Relaxed point defects in ThHf2O6 (P-31m)

Each is one defect in a periodic cell, named by the atoms that it adds and removes. Nearby atoms may have rearranged, and its site needn't be the most stable one. Unless it was free, the lattice is the bulk crystal's, which may come from another functional.

O in place of one Th atom (Hf16O49Th7, charge -2), loosely relaxed in r2SCAN:
72
Lattice="0 0 -9.8992 -5.4429 -9.4273 0 -10.8858 0 0" pbc="T T T"
Th -8.072 -4.683 -9.889
Th -5.61 -0.038 -9.861
O -1.039 -0.469 -9.764
O -1.29 -1.689 -8.95
O -11.757 -4.666 -8.571
O -8.501 -0.01 -8.573
O -9.135 -9.357 -8.478
O -11.817 -7.683 -8.519
O -6.577 -7.458 -8.53
O -9.157 -6.255 -8.505
O -6.188 -4.709 -8.48
O -9.082 -3.053 -8.536
O -3.715 -3.094 -8.487
O -6.347 -1.763 -8.484
O -14.541 -6.371 -8.41
Hf -10.88 -3.096 -7.57
Hf -8.176 -7.784 -7.479
Hf -2.856 -1.508 -7.466
Hf -13.593 -7.913 -7.406
Hf -5.456 -6.358 -7.387
Hf -10.915 -6.224 -7.431
Hf -8.131 -1.552 -7.431
Hf -5.438 -3.216 -7.325
O -9.995 -1.561 -6.476
O -7.398 -9.404 -6.389
O -10.173 -4.562 -6.382
O -1.716 -2.892 -6.442
O -15.395 -7.887 -6.337
O -9.936 -7.625 -6.262
O -12.63 -6.362 -6.284
O -7.223 -3.107 -6.274
O -4.489 -1.66 -6.27
O -7.203 -6.394 -6.197
O -4.601 -4.742 -6.233
O -7.294 -0.015 -6.212
Th -13.508 -4.686 -4.978
Th -10.823 -9.361 -4.902
Th -8.22 -4.744 -4.94
Th -0.084 -0.063 -4.937
O -3.645 -6.303 -3.668
O -9.137 -3.034 -3.681
O -11.814 -7.763 -3.589
O -11.552 -4.807 -3.63
O -6.302 -4.705 -3.608
O -3.696 -3.064 -3.615
O -6.418 -1.605 -3.637
O -14.52 -9.38 -3.536
O -9.021 -6.537 -3.507
O -11.857 -1.745 -3.535
O -3.349 -0.052 -3.451
O -6.33 -7.877 -3.417
Hf -5.517 -3.1 -2.558
Hf -13.633 -7.811 -2.469
Hf -10.824 -6.344 -2.451
Hf -5.399 -6.265 -2.459
Hf -8.252 -1.542 -2.47
Hf -10.832 -3.192 -2.416
Hf -2.73 -1.733 -2.415
Hf -8.101 -7.897 -2.324
O -12.792 -9.407 -1.453
O -12.537 -6.394 -1.36
O -7.172 -6.36 -1.352
O -9.975 -4.798 -1.386
O -4.721 -4.608 -1.393
O -12.682 -3.261 -1.428
O -7.191 -3.009 -1.398
O -9.801 -1.928 -1.363
O -4.533 -1.674 -1.398
O -9.898 -7.853 -1.314
O -4.228 -7.313 -1.291
O -2.014 -0.294 -1.012
Th -2.853 -4.865 -0.03

O in place of one Th atom (Hf16O49Th7, charge -4), loosely relaxed in r2SCAN:
72
Lattice="0 0 -9.8992 -5.4429 -9.4273 0 -10.8858 0 0" pbc="T T T"
Th -8.224 -4.718 -9.896
Th -13.456 -4.62 -9.866
O -1.513 -1.162 -9.135
O -12.063 -2.573 -8.818
O -14.148 -9.374 -8.569
O -6.55 -7.477 -8.583
O -11.796 -7.75 -8.479
O -9.147 -6.364 -8.472
O -3.618 -6.243 -8.479
O -6.305 -4.637 -8.517
O -3.767 -3.068 -8.548
O -6.392 -1.637 -8.54
O -9.13 -9.372 -8.42
O -11.599 -4.844 -8.421
O -9.092 -3.115 -8.438
Hf -8.095 -7.868 -7.46
Hf -13.63 -7.842 -7.477
Hf -5.465 -6.266 -7.52
Hf -2.67 -1.609 -7.545
Hf -8.187 -1.484 -7.506
Hf -5.47 -3.099 -7.394
Hf -10.858 -6.367 -7.294
Hf -10.808 -3.247 -7.295
O -4.508 -7.748 -6.38
O -9.996 -1.59 -6.407
O -4.442 -1.649 -6.354
O -1.82 -0.043 -6.409
O -12.848 -9.404 -6.26
O -4.7 -4.672 -6.296
O -12.615 -3.031 -6.259
O -7.2 -2.968 -6.283
O -9.865 -7.785 -6.22
O -12.635 -6.39 -6.248
O -7.163 -6.396 -6.246
O -10.037 -4.752 -6.219
Th -5.449 -0.036 -4.956
Th -5.432 -9.353 -4.948
Th -8.031 -4.699 -4.918
Th -2.775 -4.697 -4.937
O -8.952 -9.381 -3.679
O -11.694 -4.69 -3.652
O -9.105 -3.038 -3.67
O -11.841 -7.763 -3.611
O -14.561 -6.384 -3.625
O -9.124 -6.31 -3.625
O -6.142 -4.698 -3.584
O -3.694 -2.978 -3.63
O -6.395 -1.695 -3.59
O -0.911 -1.562 -3.554
O -6.367 -7.735 -3.541
O -8.992 -0.001 -3.531
Hf -10.903 -6.258 -2.573
Hf -8.157 -7.82 -2.471
Hf -10.853 -3.093 -2.481
Hf -5.397 -3.13 -2.472
Hf -13.627 -7.85 -2.413
Hf -5.379 -6.292 -2.362
Hf -8.179 -1.584 -2.42
Hf -2.693 -1.475 -2.45
O -1.799 -3.088 -1.513
O -7.668 -9.344 -1.393
O -9.954 -7.685 -1.403
O -12.601 -6.34 -1.386
O -7.235 -6.267 -1.421
O -10.131 -4.73 -1.392
O -4.561 -4.655 -1.353
O -7.16 -3.092 -1.374
O -9.766 -1.938 -1.35
O -4.487 -1.64 -1.375
O -7.278 -0.004 -1.413
O -15.214 -7.549 -1.328
Th -10.85 -9.374 -0.009

O in place of one Th atom (Hf16O49Th7, charge -6), loosely relaxed in r2SCAN:
72
Lattice="0 0 -9.8992 -5.4429 -9.4273 0 -10.8858 0 0" pbc="T T T"
Th -8.019 -4.953 -9.792
Th -13.465 -4.486 -9.793
O -6.732 -6.89 -8.81
O -12.165 -2.537 -8.807
O -8.727 -0.01 -8.585
O -11.838 -7.83 -8.483
O -9.221 -6.482 -8.531
O -3.609 -6.237 -8.495
O -11.63 -4.983 -8.499
O -6.176 -4.457 -8.503
O -9.051 -3.208 -8.494
O -3.774 -2.959 -8.525
O -6.394 -1.615 -8.482
O -3.864 -0.01 -8.384
O -6.834 -9.424 -8.238
Hf -7.98 -7.964 -7.569
Hf -2.528 -1.466 -7.568
Hf -13.667 -7.893 -7.506
Hf -5.439 -6.151 -7.531
Hf -10.883 -3.292 -7.53
Hf -8.223 -1.555 -7.505
Hf -10.842 -6.448 -7.309
Hf -5.394 -2.993 -7.304
O -4.594 -7.767 -6.485
O -10.038 -1.678 -6.484
O -9.823 -7.822 -6.251
O -12.649 -6.458 -6.258
O -7.139 -6.404 -6.288
O -10.079 -4.798 -6.292
O -4.634 -4.649 -6.292
O -12.583 -3.046 -6.29
O -7.207 -2.994 -6.26
O -7.471 -0.01 -6.256
O -4.389 -1.616 -6.243
O -2.059 -0.018 -5.951
Th -8.115 -4.763 -4.969
Th -13.552 -4.682 -4.969
Th -5.435 -0.005 -4.985
Th -0.058 -0.009 -5.04
O -14.533 -6.383 -3.682
O -9.091 -3.06 -3.682
O -11.815 -7.758 -3.591
O -6.365 -7.804 -3.576
O -9.126 -6.388 -3.632
O -11.626 -4.728 -3.641
O -6.184 -4.715 -3.644
O -3.68 -3.057 -3.633
O -6.369 -1.681 -3.591
O -11.804 -1.64 -3.572
O -8.979 -0.008 -3.563
O -3.611 -0.009 -3.583
Hf -8.145 -7.904 -2.486
Hf -10.872 -6.275 -2.483
Hf -5.369 -6.318 -2.466
Hf -5.427 -3.169 -2.488
Hf -10.808 -3.125 -2.461
Hf -2.699 -1.54 -2.488
Hf -13.615 -7.853 -2.447
Hf -8.172 -1.592 -2.448
O -7.218 -6.315 -1.536
O -12.66 -3.129 -1.534
O -9.908 -7.718 -1.366
O -15.232 -7.574 -1.397
O -12.609 -6.338 -1.385
O -10.05 -4.741 -1.379
O -4.607 -4.703 -1.38
O -7.162 -3.106 -1.388
O -9.785 -1.87 -1.394
O -4.461 -1.733 -1.365
O -7.301 -0.009 -1.423
O -2.17 -0.009 -1.396
Th -5.44 -0.01 -0.002

O in place of one Th atom (Hf16O49Th7, charge +1, atomic moments summing to 0.7 μB), loosely relaxed in r2SCAN:
72
Lattice="0 0 -9.8992 -5.4429 -9.4273 0 -10.8858 0 0" pbc="T T T"
O -16.128 -9.103 -8.952
O -11.976 -1.911 -8.679
O -9.074 -6.447 -8.584
O -11.68 -4.735 -8.56
O -3.704 -3.059 -8.568
O -6.501 -1.66 -8.589
O -3.513 -0.03 -8.567
O -14.836 -9.172 -8.527
O -5.944 -8.02 -8.54
O -11.896 -7.778 -8.532
O -6.242 -4.762 -8.528
O -9.144 -3.093 -8.502
O -3.633 -6.285 -8.406
Hf -10.843 -6.296 -7.529
Hf -5.468 -3.112 -7.534
Hf -8.226 -7.921 -7.419
Hf -10.895 -3.212 -7.395
Hf -8.191 -1.655 -7.413
Hf -2.77 -1.609 -7.417
Hf -13.564 -7.737 -7.307
Hf -5.368 -6.181 -7.303
O -9.887 -7.806 -6.38
O -7.171 -6.482 -6.404
O -10.073 -4.769 -6.355
O -7.237 -3.014 -6.359
O -4.534 -1.656 -6.384
O -10.004 -1.628 -6.419
O -1.837 -0.052 -6.443
O -7.473 -0.018 -6.405
O -12.543 -6.388 -6.286
O -4.698 -4.626 -6.289
O -1.771 -3.054 -6.303
O -4.432 -7.674 -6.215
Th -16.301 -9.418 -4.909
Th -13.585 -4.723 -4.904
Th -8.163 -4.701 -4.934
Th -5.48 -0.023 -4.923
O -9.12 -6.404 -3.673
O -9.135 -3.059 -3.661
O -3.694 -3.015 -3.659
O -3.486 -0.004 -3.678
O -11.861 -7.783 -3.635
O -3.676 -6.356 -3.61
O -11.663 -4.726 -3.626
O -6.253 -4.712 -3.631
O -6.431 -1.665 -3.649
O -14.456 -9.421 -3.525
O -6.36 -7.818 -3.505
O -0.92 -1.589 -3.479
Hf -10.9 -6.304 -2.565
Hf -5.472 -3.135 -2.565
Hf -8.171 -7.82 -2.545
Hf -2.739 -1.613 -2.525
Hf -13.644 -7.848 -2.415
Hf -5.413 -6.285 -2.397
Hf -10.853 -3.141 -2.399
Hf -8.215 -1.58 -2.431
O -9.911 -7.802 -1.442
O -12.56 -6.392 -1.383
O -7.252 -6.336 -1.409
O -10.077 -4.796 -1.41
O -4.664 -4.629 -1.4
O -7.149 -3.053 -1.401
O -1.82 -3.129 -1.437
O -4.492 -1.628 -1.439
O -7.339 -0.009 -1.373
O -7.558 -9.424 -1.285
O -4.292 -7.422 -1.272
O -9.759 -1.96 -1.301
Th -10.871 -9.421 -0.071
Th -13.65 -4.797 -0.087
Th -8.194 -4.649 -0.083

O in place of one Th atom (Hf16O49Th7, charge -1, atomic moments summing to 0.9 μB), loosely relaxed in r2SCAN:
72
Lattice="0 0 -9.8992 -5.4429 -9.4273 0 -10.8858 0 0" pbc="T T T"
Th -8.132 -4.7 -9.888
O -0.92 -0.486 -9.884
Th -5.576 -0.014 -9.88
O -1.215 -1.509 -9.022
O -8.559 -0.002 -8.598
O -9.091 -9.385 -8.499
O -11.832 -7.683 -8.536
O -6.566 -7.553 -8.538
O -9.167 -6.283 -8.49
O -11.719 -4.654 -8.522
O -6.215 -4.72 -8.511
O -9.096 -3.072 -8.507
O -3.679 -3.08 -8.491
O -6.34 -1.743 -8.517
O -14.547 -6.352 -8.428
Hf -8.179 -7.804 -7.463
Hf -8.128 -1.54 -7.473
Hf -13.615 -7.905 -7.431
Hf -5.475 -6.365 -7.428
Hf -10.92 -6.276 -7.412
Hf -10.822 -3.178 -7.418
Hf -5.449 -3.224 -7.379
Hf -2.877 -1.52 -7.415
O -7.389 -9.417 -6.377
O -15.399 -7.869 -6.355
O -1.704 -2.887 -6.435
O -9.963 -1.57 -6.447
O -9.964 -7.706 -6.278
O -12.646 -6.373 -6.284
O -4.636 -4.746 -6.26
O -10.136 -4.633 -6.299
O -7.199 -3.076 -6.3
O -4.487 -1.669 -6.277
O -7.208 -6.398 -6.224
O -7.313 -0.011 -6.245
Th -13.57 -4.736 -4.986
Th -10.886 -9.389 -4.897
Th -8.121 -4.694 -4.938
Th -0.059 -0.038 -4.939
O -9.141 -3.046 -3.655
O -11.837 -7.769 -3.595
O -9.066 -6.469 -3.574
O -3.659 -6.33 -3.638
O -11.649 -4.78 -3.605
O -6.258 -4.701 -3.582
O -3.689 -3.056 -3.607
O -6.425 -1.641 -3.62
O -14.51 -9.401 -3.523
O -11.847 -1.697 -3.507
O -6.333 -7.849 -3.433
O -3.351 -0.036 -3.45
Hf -10.883 -6.322 -2.473
Hf -5.515 -3.108 -2.503
Hf -2.75 -1.736 -2.469
Hf -13.645 -7.839 -2.448
Hf -8.148 -7.8 -2.449
Hf -5.392 -6.273 -2.411
Hf -10.845 -3.183 -2.415
Hf -8.248 -1.559 -2.45
O -12.773 -9.424 -1.447
O -9.887 -7.828 -1.359
O -7.201 -6.344 -1.372
O -10.019 -4.798 -1.391
O -4.678 -4.62 -1.367
O -12.673 -3.188 -1.385
O -7.196 -3.029 -1.373
O -4.505 -1.649 -1.394
O -15.154 -7.4 -1.278
O -12.559 -6.406 -1.347
O -9.826 -1.905 -1.345
O -1.915 -0.258 -0.921
Th -2.801 -4.834 -0.001

O in place of one Th atom (Hf16O49Th7, charge -3, atomic moments summing to 0.9 μB), loosely relaxed in r2SCAN:
72
Lattice="0 0 -9.8992 -5.4429 -9.4273 0 -10.8858 0 0" pbc="T T T"
O -1.087 -0.712 -8.936
O -11.893 -2.072 -8.8
O -6.6 -7.47 -8.58
O -3.659 -3.056 -8.553
O -8.663 -0.002 -8.569
O -9.132 -9.387 -8.452
O -11.849 -7.708 -8.534
O -9.197 -6.327 -8.496
O -3.664 -6.325 -8.483
O -11.69 -4.705 -8.461
O -6.237 -4.658 -8.541
O -6.35 -1.675 -8.535
O -9.069 -3.139 -8.428
Hf -13.647 -7.892 -7.456
Hf -8.164 -7.814 -7.465
Hf -5.484 -6.301 -7.488
Hf -8.136 -1.531 -7.483
Hf -2.717 -1.537 -7.509
Hf -10.934 -6.327 -7.366
Hf -5.421 -3.146 -7.413
Hf -10.795 -3.241 -7.301
O -7.325 -9.421 -6.395
O -4.539 -7.813 -6.385
O -9.957 -1.604 -6.401
O -12.802 -9.422 -6.261
O -9.945 -7.743 -6.272
O -12.676 -6.371 -6.284
O -7.203 -6.38 -6.252
O -4.654 -4.707 -6.312
O -7.146 -3.019 -6.291
O -1.713 -2.957 -6.324
O -4.39 -1.678 -6.346
O -10.092 -4.737 -6.23
Th -2.744 -4.682 -4.962
Th -5.471 -9.42 -4.936
Th -8.076 -4.702 -4.908
Th -5.427 -0.023 -4.947
O -14.558 -6.366 -3.653
O -9.141 -3.045 -3.655
O -8.931 -9.419 -3.642
O -11.831 -7.773 -3.635
O -9.092 -6.375 -3.614
O -11.695 -4.711 -3.629
O -6.183 -4.711 -3.607
O -3.694 -3.016 -3.617
O -6.415 -1.682 -3.615
O -6.362 -7.798 -3.507
O -0.942 -1.629 -3.52
O -9.029 -0.002 -3.534
Hf -10.87 -6.286 -2.582
Hf -13.623 -7.846 -2.461
Hf -5.439 -3.124 -2.511
Hf -8.147 -7.884 -2.41
Hf -5.398 -6.298 -2.409
Hf -10.87 -3.135 -2.424
Hf -8.21 -1.588 -2.432
Hf -2.716 -1.54 -2.42
O -9.959 -7.735 -1.396
O -12.579 -6.371 -1.403
O -7.225 -6.305 -1.416
O -10.086 -4.77 -1.395
O -4.621 -4.655 -1.372
O -7.179 -3.088 -1.391
O -1.808 -3.121 -1.405
O -4.53 -1.657 -1.381
O -7.304 -0.004 -1.441
O -15.172 -7.476 -1.327
O -9.783 -1.937 -1.33
O -2.213 -0.004 -1.314
Th -10.915 -9.399 -0.023
Th -13.603 -4.787 -0.023
Th -8.179 -4.72 -0.009

O in place of one Th atom (Hf16O49Th7, charge -5, atomic moments summing to 0.9 μB), loosely relaxed in r2SCAN:
72
Lattice="0 0 -9.8992 -5.4429 -9.4273 0 -10.8858 0 0" pbc="T T T"
Th -8.089 -4.871 -9.871
Th -2.647 -4.573 -9.872
O -6.689 -7.164 -8.735
O -12.131 -2.278 -8.735
O -8.734 -0.009 -8.58
O -11.801 -7.808 -8.528
O -9.182 -6.415 -8.514
O -14.506 -6.283 -8.535
O -11.656 -4.866 -8.546
O -6.211 -4.576 -8.548
O -9.063 -3.159 -8.537
O -3.741 -3.024 -8.516
O -6.357 -1.635 -8.527
O -3.611 -0.007 -8.477
Hf -13.628 -7.894 -7.521
Hf -8.06 -7.898 -7.464
Hf -5.443 -6.249 -7.548
Hf -10.885 -3.194 -7.549
Hf -8.186 -1.551 -7.52
Hf -2.616 -1.542 -7.465
Hf -10.87 -6.351 -7.367
Hf -5.426 -3.092 -7.365
O -1.11 -0.01 -7.373
O -4.501 -7.748 -6.422
O -9.943 -1.696 -6.42
O -9.894 -7.757 -6.296
O -12.649 -6.411 -6.309
O -7.138 -6.43 -6.256
O -10.092 -4.747 -6.323
O -4.644 -4.696 -6.324
O -12.582 -3.012 -6.258
O -7.206 -3.037 -6.309
O -4.452 -1.685 -6.296
O -7.392 -0.009 -6.297
O -2.403 -0.005 -5.859
Th -0.057 -0.009 -5.106
Th -13.582 -4.706 -4.98
Th -8.145 -4.739 -4.98
Th -5.417 -0.006 -4.998
O -14.537 -6.384 -3.688
O -11.64 -4.718 -3.655
O -6.198 -4.725 -3.656
O -9.095 -3.058 -3.688
O -11.818 -7.754 -3.621
O -6.375 -7.829 -3.589
O -9.123 -6.394 -3.638
O -3.68 -3.05 -3.64
O -6.373 -1.686 -3.622
O -11.817 -1.615 -3.588
O -8.983 -0.008 -3.592
O -3.615 -0.009 -3.571
Hf -13.621 -7.864 -2.472
Hf -8.143 -7.901 -2.472
Hf -10.881 -6.272 -2.525
Hf -5.378 -6.336 -2.487
Hf -5.438 -3.172 -2.528
Hf -10.82 -3.108 -2.485
Hf -8.178 -1.58 -2.473
Hf -2.7 -1.544 -2.473
O -7.211 -6.325 -1.51
O -12.654 -3.12 -1.51
O -9.925 -7.707 -1.372
O -15.227 -7.573 -1.41
O -12.616 -6.33 -1.41
O -10.048 -4.737 -1.407
O -4.605 -4.707 -1.408
O -7.172 -3.115 -1.412
O -9.782 -1.872 -1.409
O -4.481 -1.739 -1.372
O -7.267 -0.009 -1.447
O -2.199 -0.009 -1.371
Th -5.393 -0.008 -0.028

O in place of one Th atom (Hf16O49Th7, charge -7, atomic moments summing to 0.7 μB), relaxed in r2SCAN:
72
Lattice="0 0 -9.8992 -5.4429 -9.4273 0 -10.8858 0 0" pbc="T T T"
Th -8.171 -4.717 -9.893
Th -13.49 -4.54 -9.835
O -1.425 -2.461 -8.819
O -6.57 -7.427 -8.663
O -14.054 -9.393 -8.559
O -11.536 -4.843 -8.623
O -6.271 -4.703 -8.573
O -9.108 -3.034 -8.565
O -11.737 -7.755 -8.527
O -14.468 -6.288 -8.513
O -9.055 -6.337 -8.507
O -3.838 -3.102 -8.545
O -6.39 -1.717 -8.546
O -3.696 -0.033 -8.48
Hf -10.924 -3.102 -7.571
Hf -13.546 -7.845 -7.463
Hf -5.446 -6.37 -7.525
Hf -2.727 -1.566 -7.474
Hf -7.983 -8.016 -7.382
Hf -10.764 -6.287 -7.42
Hf -5.495 -3.216 -7.397
Hf -8.158 -1.505 -7.433
O -1.087 -0.335 -7.419
O -15.308 -7.788 -6.397
O -10.1 -4.648 -6.36
O -9.913 -1.687 -6.401
O -12.687 -9.417 -6.301
O -9.861 -7.643 -6.267
O -12.588 -6.319 -6.333
O -7.193 -6.278 -6.309
O -4.64 -4.748 -6.317
O -7.251 -3.082 -6.316
O -12.609 -3.031 -6.271
O -4.533 -1.824 -6.318
O -2.749 -0.098 -5.807
Th -5.8 -9.423 -5.298
Th -8.175 -4.766 -4.979
Th -2.708 -4.679 -4.989
Th -5.166 -0.012 -5.041
O -14.544 -6.348 -3.7
O -11.621 -4.732 -3.684
O -9.09 -3.046 -3.722
O -14.4 -9.414 -3.606
O -11.783 -7.758 -3.632
O -6.446 -7.753 -3.559
O -9.107 -6.412 -3.575
O -6.2 -4.69 -3.643
O -3.671 -2.986 -3.639
O -6.326 -1.65 -3.633
O -0.978 -1.622 -3.593
O -9.075 -9.393 -3.372
Hf -8.165 -1.539 -2.564
Hf -13.621 -7.859 -2.542
Hf -10.894 -6.294 -2.521
Hf -5.386 -6.298 -2.479
Hf -10.822 -3.099 -2.548
Hf -5.423 -3.139 -2.532
Hf -2.68 -1.523 -2.398
Hf -8.123 -7.864 -2.331
O -12.73 -9.419 -1.464
O -12.635 -3.146 -1.541
O -9.762 -1.879 -1.464
O -15.221 -7.565 -1.449
O -12.618 -6.327 -1.421
O -7.186 -6.268 -1.416
O -10.063 -4.712 -1.436
O -4.576 -4.677 -1.423
O -7.16 -3.062 -1.425
O -9.938 -7.684 -1.29
O -4.464 -1.737 -1.317
O -2.094 -0.004 -1.306
Th -5.486 -0.027 -0.001

O in place of one Th atom (Hf16O49Th7, charge +3, atomic moments summing to 0.8 μB), loosely relaxed in r2SCAN:
72
Lattice="0 0 -9.8992 -5.4429 -9.4273 0 -10.8858 0 0" pbc="T T T"
O -0.387 -0.012 -8.926
O -8.727 -0.013 -8.686
O -11.818 -7.772 -8.568
O -14.549 -6.39 -8.561
O -6.206 -4.793 -8.579
O -11.646 -4.648 -8.579
O -9.109 -3.052 -8.552
O -6.382 -1.671 -8.563
O -6.408 -8.287 -8.488
O -9.085 -6.433 -8.502
O -3.649 -3.004 -8.501
O -0.968 -1.168 -8.482
O -3.589 -0.008 -8.392
Hf -10.903 -6.266 -7.527
Hf -5.465 -3.177 -7.522
Hf -13.556 -7.84 -7.444
Hf -5.365 -6.269 -7.414
Hf -10.813 -3.173 -7.406
Hf -8.117 -1.606 -7.433
Hf -8.297 -7.885 -7.259
Hf -2.853 -1.559 -7.255
O -15.362 -7.858 -6.435
O -7.135 -6.457 -6.382
O -12.633 -6.353 -6.378
O -4.639 -4.77 -6.367
O -10.085 -4.676 -6.363
O -7.191 -3.094 -6.371
O -12.585 -2.993 -6.378
O -9.922 -1.588 -6.423
O -9.992 -7.698 -6.259
O -4.552 -1.743 -6.258
O -7.373 -0.006 -6.296
O -2.056 -0.007 -6.14
Th -13.601 -4.759 -4.962
Th -8.159 -4.695 -4.964
Th -5.497 -0.004 -4.926
Th -0.005 -0.005 -4.933
O -14.586 -6.449 -3.655
O -9.139 -2.997 -3.656
O -11.871 -7.727 -3.623
O -9.137 -6.365 -3.624
O -6.242 -4.768 -3.647
O -11.686 -4.676 -3.645
O -3.691 -3.079 -3.629
O -6.425 -1.712 -3.625
O -6.396 -7.851 -3.49
O -0.948 -1.587 -3.487
O -3.563 -0.007 -3.481
O -9.094 -0.006 -3.399
Hf -13.553 -7.864 -2.466
Hf -8.203 -7.771 -2.468
Hf -5.451 -6.29 -2.537
Hf -10.909 -6.248 -2.513
Hf -10.89 -3.151 -2.541
Hf -5.462 -3.195 -2.52
Hf -2.759 -1.673 -2.472
Hf -8.111 -1.578 -2.471
O -9.972 -7.637 -1.371
O -7.201 -6.368 -1.377
O -12.671 -6.332 -1.409
O -4.645 -4.757 -1.418
O -10.087 -4.684 -1.418
O -12.642 -3.076 -1.382
O -7.227 -3.107 -1.414
O -4.527 -1.81 -1.373
O -7.231 -0.008 -1.442
O -2.533 -0.01 -1.251
O -15.257 -7.58 -1.23
O -9.814 -1.858 -1.237
Th -5.3 -0.013 -0.073
Th -8.195 -4.732 -0.023
Th -2.753 -4.701 -0.023

O in place of one Hf atom (Hf15O49Th8, charge -2), loosely relaxed in r2SCAN:
72
Lattice="0 0 -9.8992 -5.4429 -9.4273 0 -10.8858 0 0" pbc="T T T"
Th -2.743 -4.741 -9.884
Th -5.416 -0.016 -9.824
O -6.559 -7.412 -8.779
O -14.257 -6.428 -8.743
O -9.112 -3.1 -8.565
O -6.372 -1.811 -8.592
O -11.824 -1.635 -8.56
O -8.97 -0.05 -8.588
O -8.905 -9.348 -8.538
O -11.805 -7.842 -8.511
O -9.139 -6.322 -8.478
O -6.242 -4.993 -8.532
O -11.671 -4.721 -8.542
O -3.679 -3.024 -8.536
O -5.911 -6.372 -8.001
Hf -8.092 -1.601 -7.487
Hf -2.723 -1.504 -7.475
Hf -13.766 -7.808 -7.449
Hf -10.952 -6.323 -7.439
Hf -10.879 -3.151 -7.434
Hf -8.109 -7.686 -7.262
Hf -5.348 -3.3 -7.328
O -7.301 -9.37 -6.389
O -7.16 -3.088 -6.361
O -4.492 -1.648 -6.371
O -7.301 -0.054 -6.402
O -15.316 -8.036 -6.264
O -9.961 -7.816 -6.35
O -12.673 -6.431 -6.313
O -10.2 -4.724 -6.293
O -1.736 -2.966 -6.34
O -9.841 -1.753 -6.332
O -4.465 -4.565 -6.169
O -7.571 -6.386 -5.943
Th -13.561 -4.705 -4.974
Th -10.834 -0.035 -4.986
Th -5.491 -0.013 -4.997
Th -8.238 -4.642 -4.935
O -11.849 -7.761 -3.587
O -6.393 -7.807 -3.564
O -14.556 -6.375 -3.566
O -11.64 -4.702 -3.555
O -6.251 -4.703 -3.576
O -3.689 -3.045 -3.554
O -6.427 -1.683 -3.574
O -0.991 -1.699 -3.573
O -8.912 -0.008 -3.563
O -3.531 -0.008 -3.599
O -9.155 -6.373 -3.542
O -9.172 -2.974 -3.532
Hf -8.17 -7.857 -2.517
Hf -13.604 -7.847 -2.466
Hf -10.89 -6.306 -2.463
Hf -5.455 -6.288 -2.534
Hf -5.448 -3.159 -2.47
Hf -2.741 -1.567 -2.469
Hf -10.915 -3.128 -2.445
Hf -8.149 -1.555 -2.431
O -7.363 -9.418 -1.364
O -9.913 -7.767 -1.354
O -4.501 -7.785 -1.395
O -12.636 -6.387 -1.387
O -7.228 -6.364 -1.428
O -4.692 -4.731 -1.374
O -7.225 -3.076 -1.361
O -4.491 -1.67 -1.361
O -12.798 -9.418 -1.344
O -10.118 -4.713 -1.339
O -1.762 -3.009 -1.345
O -9.94 -1.629 -1.332
Th -16.302 -9.414 -0.013
Th -8.234 -4.766 -0.032

O in place of one Hf atom (Hf15O49Th8, charge -4), loosely relaxed in r2SCAN:
72
Lattice="0 0 -9.8992 -5.4429 -9.4273 0 -10.8858 0 0" pbc="T T T"
Th -13.589 -4.706 -9.884
Th -8.157 -4.698 -9.876
Th -10.862 -0.026 -9.891
Th -5.416 -0.014 -9.839
O -6.314 -4.45 -8.814
O -6.45 -8.024 -8.674
O -14.323 -6.335 -8.693
O -9.135 -6.445 -8.602
O -3.688 -3.036 -8.558
O -11.857 -1.716 -8.552
O -14.378 -9.418 -8.541
O -8.969 -9.397 -8.505
O -11.809 -7.816 -8.527
O -11.612 -4.719 -8.548
O -9.116 -2.996 -8.536
O -6.363 -1.614 -8.512
Hf -7.959 -7.768 -7.455
Hf -13.755 -7.746 -7.452
Hf -10.858 -6.35 -7.47
Hf -5.44 -3.353 -7.446
Hf -10.863 -3.137 -7.422
Hf -2.761 -1.558 -7.438
Hf -8.092 -1.526 -7.418
O -7.145 -5.864 -6.845
O -4.498 -1.636 -6.357
O -12.741 -9.409 -6.338
O -9.873 -7.752 -6.342
O -12.612 -6.389 -6.343
O -10.065 -4.735 -6.337
O -12.625 -3.04 -6.334
O -7.181 -3.036 -6.32
O -9.891 -1.673 -6.322
O -1.916 -0.043 -6.345
O -15.232 -7.932 -6.184
O -4.482 -4.539 -6.206
O -7.21 -6.848 -5.694
Th -10.848 -9.412 -5.047
Th -5.439 -9.36 -5.011
Th -13.613 -4.739 -5.001
Th -8.142 -4.732 -4.993
O -8.932 -9.418 -3.6
O -11.832 -7.757 -3.606
O -14.566 -6.398 -3.57
O -9.107 -6.388 -3.556
O -11.629 -4.72 -3.617
O -6.23 -4.729 -3.579
O -9.099 -3.046 -3.625
O -3.668 -3.033 -3.594
O -11.833 -1.672 -3.601
O -6.373 -1.662 -3.617
O -8.935 -0.002 -3.581
O -6.362 -7.827 -3.465
Hf -13.586 -7.862 -2.484
Hf -10.87 -6.289 -2.491
Hf -5.423 -6.293 -2.451
Hf -10.863 -3.143 -2.519
Hf -5.422 -3.143 -2.5
Hf -8.132 -1.568 -2.514
Hf -2.702 -1.572 -2.504
Hf -8.153 -7.864 -2.448
O -15.324 -7.757 -1.37
O -9.924 -7.769 -1.375
O -12.617 -6.385 -1.402
O -7.192 -6.378 -1.374
O -10.102 -4.709 -1.395
O -4.61 -4.704 -1.416
O -12.604 -3.027 -1.405
O -7.183 -3.035 -1.425
O -9.875 -1.709 -1.403
O -4.459 -1.68 -1.387
O -7.346 -0.01 -1.384
O -1.954 -0.025 -1.362
